Relaxed structures: P21/m HfTe3(001) on P63/mmc Ti(0001)

4 cells of HfTe3(001) on 12 of Ti(0001), with [100] along [11-20]; the film is strained by −0.7% and −3.2% in the plane and +1.7% along its normal. The learned potential PET-MAD placed the film on the substrate, for up to three pairs of terminations. DFT then relaxed up to 6 Å on each side of the interface, with the rest of the substrate held and the rest of the film rigid, and the same atoms of each slab alone.

The interface (16 Hf, 48 Te and 60 Ti atoms), relaxed in r2SCAN+rVV10:
124
Lattice="-5.86 0 0 0 -15.2247 0 0 0 43.2" pbc="T T F"
Ti -4.404 -14.377 7.348
Ti -1.474 -14.377 7.348
Ti -2.939 -11.84 7.348
Ti -0.009 -11.84 7.348
Ti -4.404 -9.303 7.348
Ti -1.474 -9.303 7.348
Ti -2.939 -6.765 7.348
Ti -0.009 -6.765 7.348
Ti -4.404 -4.228 7.348
Ti -1.474 -4.228 7.348
Ti -2.939 -1.69 7.348
Ti -0.009 -1.69 7.348
Ti -2.93 -13.534 9.52
Ti 0 -13.534 9.52
Ti -4.395 -10.997 9.52
Ti -1.465 -10.997 9.52
Ti -2.93 -8.459 9.52
Ti 0 -8.459 9.52
Ti -4.395 -5.922 9.52
Ti -1.465 -5.922 9.52
Ti -2.93 -3.384 9.52
Ti 0 -3.384 9.52
Ti -4.395 -0.847 9.52
Ti -1.465 -0.847 9.52
Ti -4.395 -14.379 11.879
Ti -1.465 -14.379 11.879
Ti -2.93 -11.841 11.879
Ti 0 -11.841 11.879
Ti -4.395 -9.304 11.879
Ti -1.465 -9.304 11.879
Ti -2.93 -6.766 11.879
Ti 0 -6.766 11.879
Ti -4.395 -4.229 11.879
Ti -1.465 -4.229 11.879
Ti -2.93 -1.692 11.879
Ti 0 -1.692 11.879
Ti -4.396 -10.942 14.082
Ti -1.464 -10.921 14.067
Ti -5.853 -3.367 14.129
Ti -2.937 -3.366 14.133
Ti -2.913 -13.587 14.235
Ti -0.013 -13.591 14.237
Ti -4.4 -5.938 14.218
Ti -2.926 -8.473 14.303
Ti -0.002 -8.467 14.308
Ti -1.463 -5.957 14.26
Ti -1.467 -0.855 14.299
Ti -4.391 -0.842 14.288
Ti -2.873 -11.737 16.186
Ti -0.056 -11.737 16.186
Ti -4.395 -4.178 16.317
Ti -1.464 -4.137 16.308
Ti -4.391 -14.327 16.544
Ti -5.839 -6.71 16.526
Ti -2.957 -6.712 16.506
Ti -2.922 -1.797 16.496
Ti -0.003 -1.793 16.481
Ti -1.464 -14.363 16.602
Ti -4.395 -9.365 16.554
Ti -1.462 -9.333 16.607
Te -4.395 -12.013 18.387
Te -1.465 -11.838 18.646
Te -5.856 -4.333 18.71
Te -2.932 -4.288 18.712
Te -5.84 -0.273 18.844
Te -5.841 -8.262 18.885
Te -2.948 -8.241 18.869
Te -2.941 -0.261 18.852
Hf -1.468 -6.195 20.518
Hf -1.459 -2.334 20.474
Hf -1.454 -13.86 20.771
Hf -1.475 -9.876 20.788
Te -4.391 -2.357 21.631
Te -4.389 -13.734 21.681
Te -4.394 -10.035 21.669
Te -4.391 -6.174 21.657
Te -1.461 -4.261 22.648
Te -1.463 -11.885 22.818
Te -1.461 -7.973 22.805
Te -1.465 -0.571 22.775
Hf -4.39 -11.879 23.906
Hf -4.39 -8.073 23.906
Hf -4.39 -4.267 23.906
Hf -4.39 -0.461 23.906
Te -5.828 -13.752 25.587
Te -2.977 -13.817 25.621
Te -2.977 -10.011 25.621
Te -5.828 -9.946 25.587
Te -2.977 -6.204 25.621
Te -5.828 -6.14 25.587
Te -2.977 -2.398 25.621
Te -5.828 -2.334 25.587
Te -1.466 -11.853 29.024
Te -1.466 -8.047 29.024
Te -1.466 -4.241 29.024
Te -1.466 -0.435 29.024
Te -4.481 -11.903 29.075
Te -4.481 -8.097 29.075
Te -4.481 -4.291 29.075
Te -4.481 -0.485 29.075
Hf -0.062 -13.778 30.749
Hf -0.062 -9.972 30.749
Hf -0.062 -6.166 30.749
Hf -0.062 -2.359 30.749
Te -2.982 -13.785 31.924
Te -2.982 -9.979 31.924
Te -2.982 -6.173 31.924
Te -2.982 -2.367 31.924
Te -0.059 -11.876 32.962
Te -0.059 -8.07 32.962
Te -0.059 -4.263 32.962
Te -0.059 -0.457 32.962
Hf -2.985 -11.879 34.142
Hf -2.985 -8.073 34.142
Hf -2.985 -4.267 34.142
Hf -2.985 -0.46 34.142
Te -4.416 -13.79 35.834
Te -1.555 -13.778 35.839
Te -4.416 -9.984 35.834
Te -1.555 -9.972 35.839
Te -4.416 -6.177 35.834
Te -1.555 -6.166 35.839
Te -4.416 -2.371 35.834
Te -1.555 -2.36 35.839

The strained slab of P21/m HfTe3(001) alone (16 Hf and 48 Te atoms), relaxed in r2SCAN+rVV10:
64
Lattice="-5.86 0 0 0 -15.2247 0 0 0 30.24" pbc="T T F"
Te -2.87 -11.852 6.584
Te -0.064 -11.859 6.59
Te -0.064 -8.053 6.59
Te -2.87 -8.046 6.584
Te -2.87 -4.24 6.584
Te -0.064 -4.246 6.59
Te -2.87 -0.434 6.584
Te -0.064 -0.44 6.59
Hf -1.468 -13.759 8.323
Hf -1.468 -9.953 8.323
Hf -1.468 -6.147 8.323
Hf -1.468 -2.341 8.323
Te -4.397 -13.76 9.476
Te -4.397 -9.954 9.476
Te -4.397 -6.148 9.476
Te -4.397 -2.341 9.476
Te -1.468 -11.855 10.528
Te -1.468 -8.049 10.528
Te -1.468 -4.243 10.528
Te -1.468 -0.436 10.528
Hf -4.397 -11.855 11.697
Hf -4.397 -8.049 11.697
Hf -4.397 -4.243 11.697
Hf -4.397 -0.437 11.697
Te -2.984 -13.793 13.413
Te -5.835 -13.729 13.378
Te -2.984 -9.987 13.413
Te -5.835 -9.922 13.378
Te -2.984 -6.181 13.413
Te -5.835 -6.116 13.378
Te -2.984 -2.374 13.413
Te -5.835 -2.31 13.378
Te -1.473 -11.83 16.816
Te -1.473 -8.024 16.816
Te -1.473 -4.217 16.816
Te -1.473 -0.411 16.816
Te -4.489 -11.88 16.867
Te -4.489 -8.073 16.867
Te -4.489 -4.267 16.867
Te -4.489 -0.461 16.867
Hf -0.069 -13.754 18.541
Hf -0.069 -9.948 18.541
Hf -0.069 -6.142 18.541
Hf -0.069 -2.336 18.541
Te -2.989 -13.762 19.716
Te -2.989 -9.955 19.716
Te -2.989 -6.149 19.716
Te -2.989 -2.343 19.716
Te -0.066 -11.852 20.754
Te -0.066 -8.046 20.754
Te -0.066 -4.24 20.754
Te -0.066 -0.433 20.754
Hf -2.992 -11.855 21.934
Hf -2.992 -8.049 21.934
Hf -2.992 -4.243 21.934
Hf -2.992 -0.437 21.934
Te -4.423 -13.766 23.626
Te -1.562 -13.755 23.63
Te -4.423 -9.96 23.626
Te -1.562 -9.949 23.63
Te -4.423 -6.154 23.626
Te -1.562 -6.142 23.63
Te -4.423 -2.348 23.626
Te -1.562 -2.336 23.63
